Relaxed surfaces of Fe2CoSi (F-43m)

Miller indices refer to the conventional cell with roughly a = 5.6 Å. A slab's termination, or an adsorbate's site, needn't be the most stable one. Unless it was free, the lattice is the bulk crystal's, which may come from another functional.

A (110) slab (5 Co, 10 Fe and 5 Si atoms, net moment 27.2 μB), relaxed in RPBE:
20
Lattice="3.993 0 0 0 5.6469 0 0 0 22.1259" pbc="T T F"
Fe 1.996 1.424 7.037
Fe 0 5.583 7.023
Co 0 2.858 7.146
Si 1.996 4.191 7.068
Co 1.996 0.018 9.049
Si 0 1.415 9.052
Fe 1.996 2.816 9.074
Fe 0 4.257 9.076
Fe 0 0.023 11.063
Fe 1.996 1.419 11.063
Co 0 2.83 11.063
Si 1.996 4.25 11.063
Co 1.996 0.018 13.077
Si 0 1.415 13.074
Fe 1.996 2.816 13.052
Fe 0 4.257 13.05
Co 0 2.858 14.98
Fe 1.996 1.424 15.089
Si 1.996 4.191 15.058
Fe 0 5.583 15.103

A (110) slab with C added as an adsorbate (1 C, 10 Co, 20 Fe and 10 Si atoms, net moment 53.3 μB), relaxed in RPBE with the first 24 atoms held:
41
Lattice="3.993 5.6469 0 -3.993 5.6469 0 0 0 22.1259" pbc="T T F"
Si -1.996 4.191 5.818
Si 1.996 4.191 5.818
Fe 0 5.583 5.773
Fe -1.996 7.071 5.787
Fe 1.996 7.071 5.787
Fe 0 11.23 5.773
Co 0 2.858 5.896
Co 0 8.504 5.896
Si 0 1.415 7.802
Fe 0 4.257 7.826
Co -1.996 5.665 7.799
Co 1.996 5.665 7.799
Si 0 7.062 7.802
Fe -1.996 8.463 7.824
Fe 1.996 8.463 7.824
Fe 0 9.904 7.826
Fe 0 0.023 9.813
Co 0 2.83 9.813
Si -1.996 4.25 9.813
Si 1.996 4.25 9.813
Fe 0 5.67 9.813
Fe -1.996 7.066 9.813
Fe 1.996 7.066 9.813
Co 0 8.477 9.813
Si 0 1.424 11.806
Fe -1.963 2.81 11.828
Fe 1.963 2.809 11.828
Fe 0 4.289 11.798
Si 0 7.065 11.787
Fe 0 9.866 11.786
Co -2.027 5.675 11.855
Co 2.027 5.675 11.855
Co 0 8.394 13.71
Si -2.015 4.199 13.821
Si 2.014 4.199 13.821
Co 0 3.12 13.86
Fe 0 5.717 13.853
Fe -2.075 7.074 13.917
Fe 2.075 7.074 13.918
Fe 0 11.024 13.878
C 0 1.425 14.475

A (110) slab with O added as an adsorbate (10 Co, 20 Fe, 1 O and 10 Si atoms, net moment 54.4 μB), relaxed in RPBE with the first 24 atoms held:
41
Lattice="3.993 5.6469 0 -3.993 5.6469 0 0 0 22.1259" pbc="T T F"
Si -1.996 4.191 5.818
Si 1.996 4.191 5.818
Fe 0 5.583 5.773
Fe -1.996 7.071 5.787
Fe 1.996 7.071 5.787
Fe 0 11.23 5.773
Co 0 2.858 5.896
Co 0 8.504 5.896
Si 0 1.415 7.802
Fe 0 4.257 7.826
Co -1.996 5.665 7.799
Co 1.996 5.665 7.799
Si 0 7.062 7.802
Fe -1.996 8.463 7.824
Fe 1.996 8.463 7.824
Fe 0 9.904 7.826
Fe 0 0.023 9.813
Co 0 2.83 9.813
Si -1.996 4.25 9.813
Si 1.996 4.25 9.813
Fe 0 5.67 9.813
Fe -1.996 7.066 9.813
Fe 1.996 7.066 9.813
Co 0 8.477 9.813
Si 0 1.42 11.784
Fe 0 4.257 11.802
Co -2.002 5.679 11.832
Co 2.002 5.679 11.832
Si 0 7.067 11.82
Fe -2.006 8.453 11.812
Fe 2.006 8.453 11.812
Fe 0 9.891 11.798
Co 0 8.477 13.716
Co 0 2.906 13.776
Si -2.008 4.214 13.773
Si 2.008 4.214 13.773
Fe 0 5.617 13.817
Fe 0 11.217 13.843
Fe -2.01 7.071 13.943
Fe 2.01 7.071 13.943
O 0 1.404 14.964

A (110) slab with O added as an adsorbate (10 Co, 20 Fe, 1 O and 10 Si atoms, net moment 54.4 μB), relaxed in RPBE with the first 24 atoms held:
41
Lattice="3.993 5.6469 0 -3.993 5.6469 0 0 0 22.1259" pbc="T T F"
Si -1.996 4.191 5.818
Si 1.996 4.191 5.818
Fe 0 5.583 5.773
Fe -1.996 7.071 5.787
Fe 1.996 7.071 5.787
Fe 0 11.23 5.773
Co 0 2.858 5.896
Co 0 8.504 5.896
Si 0 1.415 7.802
Fe 0 4.257 7.826
Co -1.996 5.665 7.799
Co 1.996 5.665 7.799
Si 0 7.062 7.802
Fe -1.996 8.463 7.824
Fe 1.996 8.463 7.824
Fe 0 9.904 7.826
Fe 0 0.023 9.813
Co 0 2.83 9.813
Si -1.996 4.25 9.813
Si 1.996 4.25 9.813
Fe 0 5.67 9.813
Fe -1.996 7.066 9.813
Fe 1.996 7.066 9.813
Co 0 8.477 9.813
Si -0.009 1.415 11.805
Fe 0.009 4.271 11.817
Co -1.996 5.665 11.837
Co 1.996 5.66 11.833
Si 0.009 7.062 11.805
Fe -1.996 8.455 11.794
Fe 1.996 8.462 11.795
Fe -0.009 9.918 11.817
Co -0.007 2.833 13.704
Co 0.007 8.48 13.704
Si -1.996 4.195 13.787
Fe -1.996 7.048 13.839
Si 1.996 4.01 13.877
Fe 0.015 5.593 13.914
Fe 1.996 7.139 13.866
Fe -0.015 11.24 13.914
O 1.996 5.441 14.885

A (110) slab (10 Co, 20 Fe and 10 Si atoms, net moment 54.3 μB), relaxed in RPBE with the first 24 atoms held:
40
Lattice="3.993 5.6469 0 -3.993 5.6469 0 0 0 22.1259" pbc="T T F"
Si -1.996 4.191 5.818
Si 1.996 4.191 5.818
Fe 0 5.583 5.773
Fe -1.996 7.071 5.787
Fe 1.996 7.071 5.787
Fe 0 11.23 5.773
Co 0 2.858 5.896
Co 0 8.504 5.896
Si 0 1.415 7.802
Fe 0 4.257 7.826
Co -1.996 5.665 7.799
Co 1.996 5.665 7.799
Si 0 7.062 7.802
Fe -1.996 8.463 7.824
Fe 1.996 8.463 7.824
Fe 0 9.904 7.826
Fe 0 0.023 9.813
Co 0 2.83 9.813
Si -1.996 4.25 9.813
Si 1.996 4.25 9.813
Fe 0 5.67 9.813
Fe -1.996 7.066 9.813
Fe 1.996 7.066 9.813
Co 0 8.477 9.813
Si 0.001 1.416 11.826
Fe 0.001 4.257 11.801
Co -1.996 5.665 11.827
Co 1.999 5.665 11.827
Si 0.002 7.062 11.825
Fe -1.996 8.464 11.801
Fe 1.999 8.464 11.802
Fe 0.001 9.903 11.801
Co 0.002 2.861 13.731
Co 0.004 8.506 13.73
Si -1.994 4.194 13.809
Si 2 4.192 13.808
Fe 0.003 5.583 13.849
Fe -1.995 7.074 13.837
Fe 2.001 7.073 13.836
Fe 0.002 11.228 13.848
